Relaxed point defects in SiLi2MgTe2Se2 (P1)

Each is one defect in a periodic cell, named by the atoms that it adds and removes. Nearby atoms may have rearranged, and its site needn't be the most stable one. Unless it was free, the lattice is the bulk crystal's, which may come from another functional.

Te in place of one Mg atom (Li12Mg5Se12Si6Te13, charge +2), loosely relaxed in r2SCAN+rVV10:
48
Lattice="9.1919 3.1577 5.6578 9.2635 2.9814 -5.6761 0.0056 12.2628 0.1786" pbc="T T T"
Te 10.687 4.378 -4.298
Se 7.829 13.857 -4.187
Te 10.577 10.199 -4.027
Te 9.254 6.499 -2.903
Li 6.317 2.771 -2.791
Li 12.479 8.714 -2.772
Li 6.247 8.938 -2.791
Mg 9.324 12.343 -2.734
Li 12.483 15.069 -2.566
Te 13.59 10.888 -1.542
Te 13.759 4.728 -1.389
Te 7.675 4.736 -1.314
Te 7.534 10.824 -1.301
Se 4.788 7.636 -1.197
Se 10.923 13.68 -1.246
Se 4.835 13.709 -1.117
Se 11.121 7.537 -0.982
Li 15.336 9.058 -0.303
Li 3.308 3.183 -0.135
Si 18.254 6.094 -0.032
Si 12.208 12.283 0.032
Si 18.267 12.261 -0.043
Si 6.082 6.302 0.086
Li 9.443 9.284 0.113
Si 6.127 12.306 0.142
Li 15.577 15.316 0.118
Si 12.391 6.08 0.212
Li 9.712 15.316 0.237
Li 3.325 9.027 0.501
Se 16.662 10.876 0.941
Se 4.866 4.756 1.223
Se 11.04 4.73 1.446
Se 10.932 10.954 1.374
Te 13.777 13.625 1.449
Te 7.673 7.549 1.518
Te 13.883 7.588 1.539
Se 4.802 11.018 1.475
Te 7.724 13.731 1.477
Mg 6.25 3.243 2.785
Li 9.349 5.897 2.854
Mg 6.242 9.494 2.919
Mg 12.369 9.488 2.901
Li 9.425 12.197 2.977
Mg 12.477 15.452 3.072
Te 10.543 7.882 4.237
Se 7.848 4.537 4.314
Se 7.856 10.805 4.409
Te 10.731 13.995 4.687

Te in place of one Mg atom (Li12Mg5Se12Si6Te13, charge +1, atomic moments summing to 0.6 μB), relaxed in r2SCAN+rVV10:
48
Lattice="9.1919 3.1577 5.6578 9.2635 2.9814 -5.6761 0.0056 12.2628 0.1786" pbc="T T T"
Te 10.628 4.44 -4.245
Se 7.889 13.832 -4.204
Te 10.526 10.14 -4.014
Li 6.412 2.771 -2.786
Li 12.477 8.687 -2.764
Li 6.276 8.877 -2.775
Mg 9.332 12.337 -2.71
Li 12.399 15.141 -2.676
Te 9.073 6.977 -2.62
Te 13.595 10.871 -1.553
Te 13.758 4.687 -1.377
Te 7.713 4.875 -1.372
Te 7.528 10.814 -1.287
Se 10.954 13.683 -1.251
Se 4.776 7.607 -1.167
Se 4.836 13.72 -1.158
Se 11.171 7.62 -0.869
Li 15.422 8.994 -0.339
Li 3.215 3.07 -0.055
Si 12.228 12.277 0.027
Si 6.072 6.238 0.098
Si 6.11 12.319 0.119
Li 15.616 15.306 0.139
Li 9.684 15.384 0.146
Si 12.416 6.073 0.222
Li 9.398 9.257 0.175
Si 18.385 18.356 0.175
Li 3.322 9.048 0.466
Se 16.621 10.886 0.874
Se 4.837 4.704 1.243
Se 11.051 4.718 1.44
Se 10.951 10.946 1.368
Te 7.72 13.747 1.425
Se 4.789 11.034 1.46
Te 13.797 13.607 1.46
Te 7.626 7.525 1.559
Te 13.942 7.562 1.552
Mg 6.255 3.208 2.797
Li 9.359 5.894 2.852
Mg 6.215 9.508 2.912
Mg 12.394 9.464 2.887
Li 9.399 12.194 2.898
Mg 12.462 15.417 3.082
Te 10.556 7.879 4.225
Se 7.91 4.459 4.282
Se 7.867 10.819 4.357
Te 10.724 13.89 4.618
Si 8.96 9.254 5.588

Te in place of one Si atom (Li12Mg6Se12Si5Te13, charge +2), loosely relaxed in r2SCAN+rVV10:
48
Lattice="9.1919 3.1577 5.6578 9.2635 2.9814 -5.6761 0.0056 12.2628 0.1786" pbc="T T T"
Se 8.011 7.643 -4.331
Te 10.792 10.519 -4.279
Se 7.751 13.657 -4.171
Te 11.421 4.585 -3.594
Li 6.358 8.867 -2.889
Li 12.443 9.005 -2.772
Li 6.333 2.759 -2.749
Mg 9.398 12.268 -2.665
Mg 9.455 6.391 -2.62
Li 12.63 14.586 -2.411
Te 13.431 4.953 -1.688
Te 7.61 4.718 -1.401
Se 4.879 7.575 -1.354
Te 7.51 10.786 -1.322
Te 13.645 10.933 -1.281
Se 10.892 7.867 -1.131
Se 4.839 13.741 -1.08
Se 10.822 13.657 -1.051
Li 3.323 3.101 0.025
Si 6.063 6.159 -0.037
Te 18.319 6.293 0.023
Si 12.121 6.374 0.025
Li 3.348 9.163 -0.029
Li 15.551 9.328 -0.026
Si 6.065 12.242 0.134
Si 12.12 12.258 0.195
Li 15.624 14.98 0.184
Li 9.348 15.322 0.242
Li 9.307 9.286 0.282
Se 10.912 4.847 1.186
Se 4.661 4.872 1.201
Te 13.897 7.465 1.385
Se 4.754 10.832 1.36
Te 7.549 7.436 1.534
Se 10.899 10.871 1.514
Te 7.608 13.545 1.622
Te 13.657 13.628 1.644
Mg 6.176 3.355 2.503
Li 9.413 5.982 2.771
Mg 6.2 9.398 2.908
Mg 12.457 9.355 2.874
Mg 12.479 15.811 2.891
Li 9.325 12.024 3.057
Se 7.667 4.753 4.077
Te 10.692 14.099 4.213
Te 10.666 7.775 4.277
Se 7.869 10.59 4.448
Si 9.198 9.221 5.713

Te in place of one Si atom (Li12Mg6Se12Si5Te13, charge +1, atomic moments summing to 0.6 μB), loosely relaxed in r2SCAN+rVV10:
48
Lattice="9.1919 3.1577 5.6578 9.2635 2.9814 -5.6761 0.0056 12.2628 0.1786" pbc="T T T"
Se 7.967 7.72 -4.309
Te 10.788 10.518 -4.239
Se 7.688 13.573 -4.04
Te 11.14 4.429 -3.848
Li 6.334 8.921 -2.824
Li 12.437 8.957 -2.789
Li 6.295 2.742 -2.72
Mg 9.435 6.346 -2.717
Mg 9.356 12.237 -2.626
Li 12.558 14.738 -2.435
Te 13.566 4.861 -1.635
Te 7.589 4.735 -1.42
Se 4.843 7.583 -1.336
Te 13.666 10.866 -1.296
Se 10.926 7.743 -1.182
Te 7.523 10.757 -1.207
Se 10.855 13.624 -1.071
Se 4.812 13.7 -1.054
Li 3.287 3.08 0.044
Si 6.065 6.177 -0.035
Te 18.279 6.244 0.027
Si 12.195 6.261 -0.022
Li 3.361 9.188 0.045
Li 15.557 9.3 0.029
Li 15.552 15.238 0.009
Li 9.425 9.257 0.236
Si 6.072 12.257 0.192
Si 12.188 12.256 0.172
Li 9.388 15.34 0.195
Se 10.947 4.805 1.205
Se 4.689 4.859 1.206
Te 13.871 7.452 1.406
Se 4.762 10.867 1.446
Te 7.574 7.501 1.474
Se 10.948 10.888 1.503
Te 13.765 13.668 1.529
Te 7.62 13.62 1.622
Mg 6.183 3.398 2.628
Li 9.419 6.021 2.721
Mg 12.449 9.342 2.884
Mg 6.215 9.391 2.947
Mg 12.488 15.709 2.905
Li 9.326 12.054 3.007
Se 7.676 4.89 4.062
Te 10.637 7.813 4.297
Te 10.737 14.028 4.254
Se 7.865 10.653 4.446
Si 9.169 9.274 5.722

Li in place of one Se atom (Li13Mg6Se11Si6Te12, charge +1), loosely relaxed in r2SCAN+rVV10:
48
Lattice="9.1919 3.1577 5.6578 9.2635 2.9814 -5.6761 0.0056 12.2628 0.1786" pbc="T T T"
Se 8.013 7.743 -4.263
Te 10.642 4.026 -4.055
Te 10.642 10.592 -4.003
Mg 7.983 11.449 -4.026
Li 6.295 2.643 -2.797
Mg 9.441 6.218 -2.773
Li 12.477 9.036 -2.686
Li 6.397 8.901 -2.593
Li 12.238 14.631 -2.252
Te 13.455 4.849 -1.756
Te 7.397 4.832 -1.514
Se 10.924 7.645 -1.238
Te 13.904 10.827 -1.243
Te 7.702 10.995 -1.201
Se 4.739 7.706 -1.138
Se 4.787 13.71 -0.983
Li 15.344 15.506 -0.51
Li 9.708 12.517 -0.144
Si 12.434 12.548 -0.086
Si 12.232 6.222 -0.036
Si 0.14 6.053 0.14
Si 6.056 6.267 0.057
Li 15.734 9.167 0.097
Li 9.606 9.301 0.178
Li 8.989 3.675 0.304
Li 3.282 9.297 0.322
Si 6.074 12.306 0.254
Li 3.289 2.94 0.373
Se 16.727 17.036 1.052
Se 11.038 4.744 1.259
Se 4.812 4.883 1.38
Te 7.757 7.531 1.421
Te 13.837 7.464 1.426
Se 11.17 11.101 1.387
Te 14.127 13.84 1.492
Te 7.712 13.678 1.641
Se 4.866 10.957 1.656
Li 9.496 5.994 2.845
Mg 6.267 3.408 2.891
Mg 12.499 9.459 2.883
Mg 6.375 9.333 2.969
Li 9.472 12.038 3.027
Mg 12.518 15.557 2.992
Se 7.984 4.644 4.313
Te 10.82 7.807 4.382
Te 10.703 13.979 4.39
Se 8.012 10.639 4.541
Si 9.089 15.346 5.763

Li in place of one Se atom (Li13Mg6Se11Si6Te12, charge +3), loosely relaxed in r2SCAN+rVV10:
48
Lattice="9.1919 3.1577 5.6578 9.2635 2.9814 -5.6761 0.0056 12.2628 0.1786" pbc="T T T"
Si 9.325 9.007 -5.543
Se 7.87 7.808 -4.262
Te 10.762 10.442 -4.051
Te 10.466 4.007 -3.869
Mg 8.583 11.933 -3.498
Mg 9.3 6.345 -2.751
Li 6.203 2.572 -2.717
Li 12.418 8.824 -2.661
Li 6.346 9.031 -2.602
Te 13.417 4.791 -1.732
Te 7.333 4.799 -1.561
Te 13.925 10.635 -1.256
Se 10.862 7.61 -1.179
Se 4.735 7.669 -1.192
Te 7.724 10.915 -1.13
Li 11.304 15.411 -0.966
Se 4.724 13.564 -0.897
Li 15.58 15.417 -0.775
Si 18.211 6.077 0.009
Si 6.033 6.239 0.026
Si 12.181 6.168 -0.033
Li 9.522 9.227 0.194
Li 15.761 8.984 0.3
Si 6.183 12.237 0.327
Li 3.406 9.13 0.41
Li 3.296 3.009 0.465
Si 12.879 11.823 0.549
Li 8.576 3.824 0.57
Li 3.161 12.193 0.584
Se 10.933 4.577 1.138
Se 16.596 16.984 1.06
Te 13.903 13.872 1.253
Se 4.8 4.871 1.38
Te 7.733 7.445 1.427
Te 13.742 7.348 1.5
Se 11.14 10.906 1.525
Se 4.941 10.924 1.735
Te 7.695 13.686 1.729
Li 9.472 5.907 2.834
Mg 6.19 3.371 2.925
Mg 6.455 9.277 3.005
Li 9.504 12.125 3.01
Mg 12.365 15.494 3.008
Mg 12.449 9.232 3.099
Se 7.923 4.621 4.342
Se 8.104 10.602 4.413
Te 10.719 7.631 4.499
Te 10.674 13.955 4.594

Li in place of one Se atom (Li13Mg6Se11Si6Te12, charge -1), relaxed in r2SCAN+rVV10:
48
Lattice="9.1919 3.1577 5.6578 9.2635 2.9814 -5.6761 0.0056 12.2628 0.1786" pbc="T T T"
Si 9.211 9.133 -5.518
Se 7.735 13.909 -4.495
Te 10.726 4.268 -4.253
Se 7.893 7.739 -4.246
Te 10.587 10.678 -4.05
Li 6.307 2.68 -2.857
Mg 9.376 6.234 -2.827
Li 12.425 9.108 -2.806
Mg 9.457 13.06 -2.752
Li 6.426 8.911 -2.55
Li 12.08 14.705 -2.446
Te 13.622 4.629 -1.566
Te 7.5 4.711 -1.456
Se 10.991 7.559 -1.324
Te 7.687 11.012 -1.315
Se 4.757 7.566 -1.196
Te 13.778 10.838 -1.229
Se 4.807 13.714 -1.062
Li 9.453 15.369 -0.154
Si 12.242 6.113 -0.067
Si 6.083 6.169 0.034
Li 9.665 12.394 0.016
Li 15.556 15.215 0.026
Li 3.307 3.05 0.141
Li 15.61 9.215 0.084
Li 9.574 9.264 0.074
Si 12.294 12.519 0.101
Li 3.23 9.245 0.195
Si 6.094 12.273 0.179
Se 10.935 4.695 1.179
Se 4.797 4.824 1.375
Te 13.774 7.433 1.425
Te 7.691 7.559 1.373
Se 4.779 10.936 1.509
Se 11.031 10.917 1.489
Te 7.712 13.671 1.563
Te 13.986 13.665 1.705
Mg 6.232 3.289 2.85
Li 9.387 5.963 2.762
Mg 6.224 9.325 2.923
Mg 12.382 9.338 2.944
Mg 12.477 15.583 2.943
Li 9.385 12.009 3.072
Se 7.84 4.676 4.282
Te 10.619 14.069 4.334
Te 10.635 7.797 4.407
Se 7.852 10.621 4.435
Si 9.06 3.216 5.549

Li in place of one Se atom (Li13Mg6Se11Si6Te12, charge +2, atomic moments summing to 0.4 μB), loosely relaxed in r2SCAN+rVV10:
48
Lattice="9.1919 3.1577 5.6578 9.2635 2.9814 -5.6761 0.0056 12.2628 0.1786" pbc="T T T"
Se 7.963 7.743 -4.281
Te 10.588 4.068 -4.075
Te 10.713 10.525 -4.026
Mg 8.176 11.574 -4.034
Li 6.264 2.695 -2.819
Mg 9.38 6.23 -2.776
Li 12.459 8.949 -2.654
Li 6.454 8.889 -2.556
Li 12.401 14.831 -2.58
Te 13.487 4.873 -1.766
Te 7.362 4.84 -1.495
Te 13.861 10.861 -1.294
Te 7.735 11.033 -1.261
Se 10.884 7.623 -1.24
Se 4.743 7.716 -1.153
Se 4.786 13.747 -0.995
Li 15.363 15.528 -0.498
Si 12.211 6.21 -0.054
Li 9.659 12.472 -0.003
Si 0.131 6.021 0.146
Si 6.035 6.284 0.07
Li 15.765 9.126 0.081
Li 9.521 9.226 0.139
Si 6.091 12.331 0.198
Si 12.604 12.311 0.243
Li 8.966 3.66 0.28
Li 3.268 9.271 0.271
Li 3.285 2.92 0.422
Se 16.702 17.079 1.042
Se 11.029 4.717 1.222
Se 4.79 4.896 1.38
Te 13.814 7.491 1.375
Te 7.725 7.54 1.456
Se 4.894 10.919 1.541
Se 11.137 11.012 1.475
Te 7.706 13.666 1.647
Te 14.094 13.855 1.56
Li 9.506 5.992 2.785
Mg 6.272 3.441 2.867
Mg 6.403 9.408 2.968
Mg 12.519 9.362 2.986
Mg 12.46 15.604 3.041
Li 9.451 12.054 3.096
Se 7.992 4.673 4.271
Te 10.79 7.744 4.404
Te 10.688 13.993 4.408
Se 8.013 10.66 4.586
Si 9.057 3.114 5.559

Li in place of one Te atom (Li13Mg6Se12Si6Te11, charge +1), relaxed in r2SCAN+rVV10:
48
Lattice="9.1919 3.1577 5.6578 9.2635 2.9814 -5.6761 0.0056 12.2628 0.1786" pbc="T T T"
Si 9.094 3.501 -5.239
Se 7.894 7.713 -4.26
Te 10.686 10.521 -4.147
Se 7.796 14.066 -4.086
Mg 9.308 5.808 -3.228
Li 5.999 2.683 -2.781
Li 12.306 8.85 -2.776
Li 6.247 8.958 -2.781
Mg 9.26 12.472 -2.758
Li 13.222 14.388 -1.703
Te 13.575 4.75 -1.644
Te 7.42 4.633 -1.496
Se 10.755 7.281 -1.53
Se 4.774 7.579 -1.283
Te 7.484 10.921 -1.308
Te 13.574 10.856 -1.337
Se 10.874 13.723 -1.19
Se 4.612 13.616 -0.89
Li 3.921 3.761 -0.512
Li 9.519 9.227 -0.176
Si 12.063 6.064 -0.104
Si 6.166 6.259 -0.016
Li 15.688 15.604 0.049
Li 15.44 9.299 0.098
Si 12.112 12.308 0.124
Si 18.357 12.268 0.113
Li 9.334 15.351 0.127
Li 3.289 9.2 0.153
Si 6.136 12.297 0.269
Li 2.939 12.577 0.852
Se 10.82 4.724 1.273
Te 7.781 7.608 1.333
Se 4.909 4.973 1.397
Te 13.588 7.457 1.359
Se 10.811 10.962 1.42
Te 13.722 13.727 1.447
Se 4.821 10.893 1.558
Te 7.665 13.692 1.671
Mg 6.263 3.385 2.908
Li 9.253 5.931 2.9
Mg 12.295 9.435 2.853
Mg 6.316 9.262 2.957
Mg 12.262 15.528 2.998
Li 9.381 12.179 3.203
Te 10.586 7.827 4.37
Se 7.715 4.751 4.49
Se 7.801 10.681 4.506
Te 10.507 14.305 4.76

Li in place of one Te atom (Li13Mg6Se12Si6Te11, charge +3), loosely relaxed in r2SCAN+rVV10:
48
Lattice="9.1919 3.1577 5.6578 9.2635 2.9814 -5.6761 0.0056 12.2628 0.1786" pbc="T T T"
Se 7.817 7.736 -4.388
Te 10.717 10.416 -4.135
Se 7.75 13.863 -4.149
Li 6.2 9.002 -2.884
Li 12.458 8.899 -2.782
Li 6.136 2.674 -2.68
Mg 9.352 12.324 -2.739
Mg 9.063 6.708 -2.471
Te 13.462 4.799 -1.663
Li 13.236 14.371 -1.678
Te 7.539 4.686 -1.469
Se 4.81 7.577 -1.344
Te 7.505 10.845 -1.318
Te 13.629 10.897 -1.331
Se 10.875 13.736 -1.259
Se 10.961 7.701 -1.183
Li 3.84 3.802 -0.882
Se 4.652 13.596 -0.882
Si 17.884 18.073 -0.174
Si 12.104 6.14 0.023
Si 6.093 6.206 -0.036
Li 15.485 15.447 0.026
Si 12.103 12.33 0.077
Si 18.346 12.307 0.056
Li 9.387 15.328 0.106
Li 15.376 9.201 0.163
Li 9.418 9.327 0.15
Si 6.168 12.238 0.243
Li 3.519 8.919 0.393
Se 4.715 4.878 1.196
Li 3.243 12.891 1.247
Se 10.806 4.74 1.261
Te 7.665 7.495 1.414
Se 10.823 11.045 1.43
Te 13.694 13.758 1.416
Te 13.687 7.397 1.539
Se 4.84 10.89 1.568
Te 7.669 13.687 1.626
Mg 6.083 3.331 2.657
Mg 12.294 9.494 2.809
Li 9.285 5.892 2.856
Mg 12.348 15.633 2.922
Mg 6.363 9.324 3.001
Li 9.404 12.195 3.156
Te 10.481 7.9 4.217
Se 7.684 4.573 4.361
Se 7.82 10.789 4.507
Te 10.745 14.217 4.814

Li in place of one Te atom (Li13Mg6Se12Si6Te11, charge -1), relaxed in r2SCAN+rVV10:
48
Lattice="9.1919 3.1577 5.6578 9.2635 2.9814 -5.6761 0.0056 12.2628 0.1786" pbc="T T T"
Si 9.233 3.338 -5.527
Si 9.166 9.083 -5.482
Se 8.062 7.639 -4.114
Te 10.685 10.525 -4.078
Se 7.87 14.064 -4.146
Mg 9.868 5.726 -3.206
Li 12.399 8.863 -2.767
Li 6.215 2.813 -2.689
Li 6.276 8.834 -2.749
Mg 9.272 12.525 -2.733
Li 12.602 15.096 -2.293
Te 7.7 4.789 -1.54
Te 7.406 10.968 -1.366
Se 10.946 7.397 -1.327
Te 13.71 10.778 -1.314
Te 13.842 4.755 -1.22
Se 4.694 7.612 -1.248
Se 10.928 13.704 -1.157
Se 4.543 13.676 -1.003
Li 9.444 9.196 -0.215
Li 9.405 3.172 -0.053
Si 6.137 6.224 -0.046
Li 3.35 3.371 0.06
Si 12.229 6.185 0.079
Li 3.204 9.177 0.102
Si 12.205 12.243 0.089
Li 15.621 9.251 0.177
Si 6 12.329 0.198
Li 15.744 15.41 0.276
Li 2.619 12.59 0.466
Se 4.804 4.854 1.325
Se 10.814 10.854 1.275
Se 10.901 4.811 1.359
Te 7.681 7.714 1.359
Te 13.721 7.573 1.542
Se 4.662 10.972 1.514
Te 13.802 13.617 1.474
Te 7.582 13.673 1.596
Li 9.202 6.036 2.839
Mg 6.182 3.372 2.873
Mg 12.262 9.482 2.905
Mg 12.307 15.429 2.901
Mg 6.213 9.388 2.973
Li 9.309 11.994 2.971
Se 7.725 4.719 4.36
Te 10.572 7.847 4.374
Te 10.557 13.952 4.405
Se 7.812 10.665 4.552

Li in place of one Te atom (Li13Mg6Se12Si6Te11, charge -3), loosely relaxed in r2SCAN+rVV10:
48
Lattice="9.1919 3.1577 5.6578 9.2635 2.9814 -5.6761 0.0056 12.2628 0.1786" pbc="T T T"
Si 9.19 9.123 -5.451
Si 9.041 3.287 -5.378
Se 7.528 13.887 -4.354
Se 8.052 7.717 -4.094
Te 10.662 10.616 -4.007
Mg 10.052 5.589 -3.423
Li 12.387 8.839 -2.783
Li 6.269 9.06 -2.844
Mg 9.234 12.808 -2.794
Li 6.237 2.718 -2.677
Se 10.492 14.897 -2.194
Te 7.576 4.886 -1.627
Te 13.71 4.782 -1.472
Li 12.712 14.492 -1.38
Se 10.888 7.37 -1.305
Se 4.733 7.716 -1.256
Te 7.593 10.991 -1.284
Te 13.834 10.58 -1.233
Se 4.686 13.623 -0.965
Li 9.415 3.342 -0.243
Si 11.959 12.087 -0.172
Si 6.109 6.247 -0.102
Li 9.5 9.173 -0.056
Si 12.23 6.163 0.036
Li 15.549 15.31 0.012
Li 3.187 3.142 0.167
Li 15.725 9.185 0.242
Li 3.263 9.251 0.245
Si 6.114 12.3 0.268
Se 4.761 4.843 1.171
Li 2.38 12.499 1.337
Te 13.653 13.635 1.282
Se 10.952 4.772 1.37
Te 7.685 7.604 1.359
Se 10.842 10.764 1.437
Te 13.752 7.486 1.552
Te 7.705 13.762 1.57
Se 4.805 10.984 1.665
Mg 6.174 3.417 2.777
Li 9.283 6.004 2.888
Mg 6.234 9.247 3.026
Mg 12.349 9.436 2.953
Mg 12.39 15.423 2.979
Li 9.415 12.11 3.058
Se 7.725 4.68 4.306
Te 10.621 7.866 4.411
Se 7.859 10.639 4.488
Te 10.633 14.083 4.603

Li in place of one Te atom (Li13Mg6Se12Si6Te11, charge +2, atomic moments summing to 0.5 μB), relaxed in r2SCAN+rVV10:
48
Lattice="9.1919 3.1577 5.6578 9.2635 2.9814 -5.6761 0.0056 12.2628 0.1786" pbc="T T T"
Se 7.827 7.752 -4.34
Se 7.802 13.896 -4.154
Te 10.687 10.465 -4.108
Li 6.162 8.985 -2.861
Li 12.447 8.917 -2.804
Li 6.168 2.659 -2.691
Mg 9.266 12.363 -2.71
Mg 9.119 6.665 -2.481
Li 13.17 14.464 -1.715
Te 13.469 4.844 -1.646
Te 7.543 4.702 -1.448
Se 4.796 7.587 -1.278
Te 7.441 10.848 -1.296
Te 13.651 10.845 -1.318
Se 10.977 7.713 -1.185
Se 10.865 13.691 -1.215
Se 4.594 13.596 -0.94
Li 3.71 3.676 -0.507
Si 18.242 6.133 -0.014
Si 6.13 6.235 -0.002
Si 12.149 6.176 0.042
Li 15.567 15.568 -0.035
Li 15.504 9.162 0.105
Li 9.442 9.388 0.085
Si 12.149 12.304 0.079
Si 18.341 12.32 0.084
Li 9.42 15.359 0.14
Li 3.335 9.067 0.247
Si 6.086 12.261 0.243
Li 2.876 12.453 0.701
Se 10.837 4.793 1.292
Se 4.838 4.904 1.316
Te 7.717 7.565 1.391
Se 10.899 10.994 1.444
Te 13.749 13.774 1.35
Te 13.749 7.431 1.524
Se 4.77 10.906 1.574
Te 7.635 13.68 1.585
Mg 6.199 3.33 2.802
Li 9.264 5.941 2.887
Mg 12.346 9.444 2.865
Mg 12.311 15.545 2.899
Mg 6.301 9.309 2.971
Li 9.285 12.071 3.023
Te 10.515 7.895 4.292
Se 7.775 4.596 4.394
Se 7.786 10.739 4.497
Te 10.619 14.002 4.518

Li in place of one Te atom (Li13Mg6Se12Si6Te11, charge -2, atomic moments summing to 0.3 μB), loosely relaxed in r2SCAN+rVV10:
48
Lattice="9.1919 3.1577 5.6578 9.2635 2.9814 -5.6761 0.0056 12.2628 0.1786" pbc="T T T"
Si 8.991 3.406 -5.408
Si 9.219 9.077 -5.417
Se 7.554 13.973 -4.373
Se 8.116 7.61 -4.081
Te 10.64 10.626 -3.982
Mg 9.879 5.357 -3.283
Li 6.334 9.022 -2.859
Mg 9.25 12.907 -2.798
Li 6.118 2.681 -2.724
Li 12.372 8.885 -2.749
Se 10.516 15.033 -2.198
Te 7.472 4.77 -1.545
Te 13.755 4.755 -1.532
Se 10.873 7.251 -1.44
Se 4.754 7.701 -1.291
Te 7.604 11.051 -1.347
Li 12.7 14.494 -1.312
Te 13.793 10.628 -1.209
Se 4.647 13.623 -0.912
Li 9.397 3.276 -0.185
Li 9.53 9.186 -0.194
Si 6.105 6.273 -0.089
Si 11.944 12.141 -0.118
Si 12.231 6.106 -0.039
Li 15.571 15.314 0.053
Li 3.3 3.205 0.205
Li 3.256 9.236 0.227
Li 15.698 9.21 0.207
Si 6.122 12.288 0.259
Se 10.944 4.759 1.326
Se 4.804 4.93 1.25
Te 7.695 7.654 1.293
Li 2.533 12.389 1.313
Se 10.809 10.769 1.436
Te 13.649 13.639 1.362
Te 13.718 7.479 1.464
Se 4.825 10.944 1.636
Te 7.72 13.719 1.589
Mg 6.231 3.413 2.764
Li 9.32 6.069 2.826
Mg 12.35 9.422 2.907
Mg 6.24 9.232 3.033
Mg 12.358 15.457 3.001
Li 9.39 12.083 3.126
Se 7.738 4.761 4.253
Te 10.666 7.859 4.447
Se 7.855 10.584 4.549
Te 10.557 14.189 4.667

Li in place of one Si atom (Li13Mg6Se12Si5Te12, charge -3), relaxed in r2SCAN+rVV10:
48
Lattice="9.1919 3.1577 5.6578 9.2635 2.9814 -5.6761 0.0056 12.2628 0.1786" pbc="T T T"
Te 10.802 4.502 -4.295
Se 7.918 7.794 -4.252
Te 10.74 10.473 -4.106
Se 7.725 13.8 -4.061
Mg 9.51 6.27 -2.846
Li 12.457 8.847 -2.791
Li 6.276 9.001 -2.757
Li 6.281 2.673 -2.724
Mg 9.207 12.418 -2.746
Li 12.379 15.252 -2.694
Te 13.78 4.744 -1.353
Te 7.6 4.756 -1.44
Se 4.809 7.608 -1.255
Te 13.754 10.784 -1.349
Se 11.011 7.563 -1.164
Te 7.577 10.787 -1.176
Se 10.964 13.661 -1.246
Se 4.77 13.585 -1.102
Li 18.221 6.18 -0.055
Li 3.241 3.013 0.008
Si 6.105 6.172 -0.013
Si 12.271 12.285 0.021
Si 12.293 6.131 0.096
Li 9.489 9.199 0.079
Li 15.641 9.172 0.072
Li 3.268 9.251 0.105
Si 18.401 12.29 0.076
Li 15.738 15.431 0.149
Si 6.077 12.262 0.205
Li 9.492 15.335 0.171
Se 4.726 4.795 1.179
Se 10.965 10.905 1.305
Se 10.98 4.755 1.374
Te 7.656 7.55 1.398
Te 13.854 13.682 1.361
Se 4.775 10.92 1.534
Te 13.803 7.514 1.56
Te 7.605 13.677 1.61
Mg 6.181 3.435 2.838
Li 9.225 5.889 2.891
Mg 6.266 9.389 2.934
Mg 12.371 9.475 2.896
Li 9.424 12.091 2.918
Mg 12.36 15.348 3.041
Se 7.622 4.769 4.254
Te 10.579 7.895 4.255
Se 7.887 10.701 4.433
Te 10.675 13.829 4.394

Li in place of one Si atom (Li13Mg6Se12Si5Te12, charge -2, atomic moments summing to 0.6 μB), relaxed in r2SCAN+rVV10:
48
Lattice="9.1919 3.1577 5.6578 9.2635 2.9814 -5.6761 0.0056 12.2628 0.1786" pbc="T T T"
Se 7.917 7.791 -4.28
Te 11.033 4.466 -4.198
Te 10.758 10.477 -4.143
Se 7.646 13.709 -4.127
Mg 9.447 6.252 -2.88
Li 6.275 2.656 -2.783
Li 12.447 8.853 -2.792
Li 6.284 9.046 -2.792
Mg 9.167 12.364 -2.792
Li 12.414 14.944 -2.631
Te 7.579 4.715 -1.479
Te 13.619 4.808 -1.531
Se 4.835 7.601 -1.312
Te 13.706 10.796 -1.328
Se 10.921 7.594 -1.204
Se 10.868 13.61 -1.208
Te 7.598 10.777 -1.147
Se 4.842 13.61 -1.072
Li 3.345 3.084 -0.049
Li 18.084 6.134 -0.032
Si 6.128 6.191 -0.047
Si 12.189 6.15 0.044
Li 15.671 15.404 -0.003
Li 3.344 9.227 0.104
Li 15.571 9.208 0.086
Si 12.231 12.289 0.063
Si 18.429 12.275 0.062
Li 9.498 9.247 0.153
Si 6.129 12.266 0.238
Li 9.434 15.325 0.171
Se 4.763 4.834 1.181
Se 10.941 4.738 1.338
Te 13.838 13.738 1.328
Te 7.677 7.52 1.393
Se 10.956 10.962 1.425
Te 13.759 7.465 1.498
Se 4.844 10.878 1.54
Te 7.621 13.698 1.678
Mg 6.218 3.497 2.848
Li 9.222 5.861 2.889
Mg 12.384 9.427 2.893
Mg 6.301 9.333 2.957
Mg 12.426 15.446 3.023
Li 9.471 12.229 3.084
Se 7.632 4.807 4.334
Te 10.592 7.844 4.259
Se 7.924 10.682 4.414
Te 10.776 14.03 4.556

Mg in place of one Se atom (Li12Mg7Se11Si6Te12, charge +2), loosely relaxed in r2SCAN+rVV10:
48
Lattice="9.1919 3.1577 5.6578 9.2635 2.9814 -5.6761 0.0056 12.2628 0.1786" pbc="T T T"
Se 8.006 7.716 -4.271
Te 10.612 4.019 -4.07
Mg 8.125 11.518 -4.091
Te 10.698 10.552 -4.013
Li 6.289 2.708 -2.835
Mg 9.427 6.203 -2.771
Li 6.368 8.855 -2.688
Li 12.491 8.992 -2.669
Li 12.276 14.686 -2.396
Te 13.462 4.844 -1.793
Te 7.398 4.833 -1.488
Se 10.921 7.632 -1.252
Te 13.82 10.91 -1.283
Te 7.732 11.003 -1.249
Se 4.759 7.716 -1.143
Se 4.814 13.748 -1.005
Li 15.279 15.504 -0.453
Si 12.251 6.229 -0.057
Mg 9.747 12.559 -0.102
Li 15.733 9.218 0.004
Si 12.387 12.491 0.042
Si 6.054 6.271 0.067
Si 0.146 6.019 0.155
Li 9.592 9.164 0.229
Si 6.074 12.328 0.218
Li 3.273 9.283 0.278
Li 3.288 2.9 0.415
Li 8.955 3.794 0.402
Se 16.704 17.052 1.043
Se 11.066 4.772 1.26
Se 4.8 4.878 1.372
Te 13.866 7.513 1.353
Te 7.72 7.527 1.481
Se 11.141 10.981 1.47
Te 14.042 13.835 1.5
Se 4.881 10.956 1.584
Te 7.759 13.647 1.634
Li 9.521 6.01 2.835
Mg 6.254 3.44 2.898
Mg 6.37 9.391 2.98
Mg 12.547 9.36 2.974
Mg 12.495 15.594 3.019
Li 9.487 11.986 3.133
Se 7.995 4.657 4.274
Te 10.824 7.758 4.422
Te 10.691 13.995 4.381
Se 7.999 10.637 4.601
Si 9.066 15.355 5.742
